Relaxed structures from a DFT study of Si vacancy in Ni3Si (Pm-3m)

They can include metastable forms and reference structures, such as a clean host or a free molecule. Learned potentials proposed many of the starting structures, and made any amorphous part.

A periodic cell (Ni96Si31), relaxed in r2SCAN:
127
Lattice="6.9283 6.9283 6.9283 6.9283 -6.9283 -6.9283 -6.9283 6.9283 -6.9283" pbc="T T T"
Ni 0.028 1.681 -12.125
Ni 1.791 -1.719 -10.395
Si 0.029 -0.013 -10.4
Ni -1.718 1.725 -10.407
Ni 1.74 1.729 -10.396
Si 3.466 0.058 -10.295
Ni 5.193 -3.469 -8.651
Ni 0.002 1.735 -8.673
Ni -1.735 3.459 -8.671
Ni 1.722 3.47 -8.659
Ni -0.013 5.194 -8.658
Ni 3.466 -1.725 -8.63
Ni 1.725 0.008 -8.645
Ni 5.199 0.007 -8.641
Ni 3.461 1.755 -8.633
Ni 3.462 5.203 -8.647
Ni 5.21 -5.203 -6.915
Si 6.922 -3.463 -6.93
Ni 1.724 -1.724 -6.916
Ni 5.202 -1.731 -6.916
Si -0.009 0.009 -6.919
Si 3.46 0.001 -6.922
Ni -1.713 1.734 -6.935
Ni 1.71 1.746 -6.921
Ni 5.203 1.75 -6.924
Si -0.054 3.467 -6.929
Si 3.461 3.479 -6.915
Ni -5.136 5.21 -6.927
Ni -1.771 5.185 -6.923
Ni 1.708 5.192 -6.922
Ni 5.211 5.187 -6.924
Si -6.9 6.915 -6.922
Si -0.031 6.911 -6.914
Si 3.462 6.927 -6.925
Ni 5.219 -3.471 -5.197
Ni 8.634 -3.454 -5.197
Ni 3.461 -1.748 -5.197
Ni 6.931 -1.716 -5.197
Ni 1.733 0.018 -5.197
Ni 5.173 0.008 -5.197
Ni 6.926 1.709 -5.197
Ni -0.038 1.803 -5.197
Ni 3.46 1.758 -5.197
Ni 8.637 3.443 -5.197
Ni 1.699 3.476 -5.197
Ni 5.235 3.474 -5.197
Si -3.396 4.963 -5.197
Ni -0.049 5.172 -5.197
Ni 3.462 5.182 -5.197
Ni 6.96 5.245 -5.197
Ni -5.017 6.894 -5.197
Ni -1.884 6.883 -5.197
Ni 1.736 6.917 -5.197
Ni 5.18 6.921 -5.197
Ni -0.028 8.617 -5.197
Si 6.922 -3.463 -3.464
Ni 1.724 -1.724 -3.478
Ni 5.202 -1.73 -3.478
Ni 8.664 -1.726 -3.458
Si -0.009 0.009 -3.474
Si 3.46 0.001 -3.471
Si 6.931 0.003 -3.467
Ni -1.713 1.735 -3.459
Ni 1.71 1.746 -3.472
Ni 5.203 1.75 -3.47
Ni 8.653 1.712 -3.455
Si -0.053 3.467 -3.465
Si 3.461 3.479 -3.479
Si 6.973 3.468 -3.465
Ni -1.771 5.185 -3.471
Ni 1.708 5.192 -3.472
Ni 5.212 5.188 -3.47
Si -0.03 6.911 -3.48
Si 3.462 6.927 -3.468
Ni 1.716 8.648 -3.477
Ni -1.74 8.651 -3.467
Si 0.011 10.394 -3.456
Si 3.461 10.382 -3.451
Ni 3.466 -1.725 -1.764
Ni 5.199 0.007 -1.753
Ni 3.461 1.755 -1.761
Ni 5.211 6.922 -1.753
Ni 3.464 8.631 -1.757
Ni 1.725 0.008 -1.748
Ni 8.644 -0.008 -1.717
Ni 12.139 -0.007 -1.712
Ni 0.002 1.735 -1.72
Ni 6.923 1.732 -1.725
Ni 10.393 1.703 -1.709
Ni 1.723 3.47 -1.734
Ni 5.201 3.469 -1.728
Ni 8.662 3.46 -1.72
Ni -0.013 5.194 -1.735
Ni 3.462 5.203 -1.746
Ni 6.939 5.194 -1.738
Ni 1.715 6.921 -1.748
Ni -0.005 8.661 -1.74
Ni -1.727 10.397 -1.737
Ni 1.733 10.388 -1.745
Ni 0.011 12.122 -1.727
Si 3.466 0.058 -0.099
Ni 1.74 1.729 0.002
Ni 5.188 1.723 0.002
Ni 8.645 1.72 0.012
Si 3.467 3.482 -0.004
Si 6.939 3.466 -0.009
Si 10.389 3.454 -0.014
Ni 1.736 5.203 -0.007
Ni 5.193 5.207 -0.006
Si 0.003 6.931 0.002
Si 3.471 6.958 -0.005
Ni 1.726 8.64 -0.01
Si 0.045 10.396 0
Ni 3.498 10.356 0.031
Ni 10.391 1.744 1.731
Ni 3.468 1.802 1.732
Ni 5.225 3.474 1.732
Ni 8.64 3.456 1.732
Ni 3.468 5.199 1.732
Ni 6.926 5.205 1.731
Ni 1.736 6.921 1.732
Ni 5.211 6.939 1.731
Ni 3.478 8.63 1.732
Ni 3.498 10.356 3.432
Si 3.467 3.482 3.467
Ni 5.193 5.208 3.469
Si 3.471 6.958 3.468
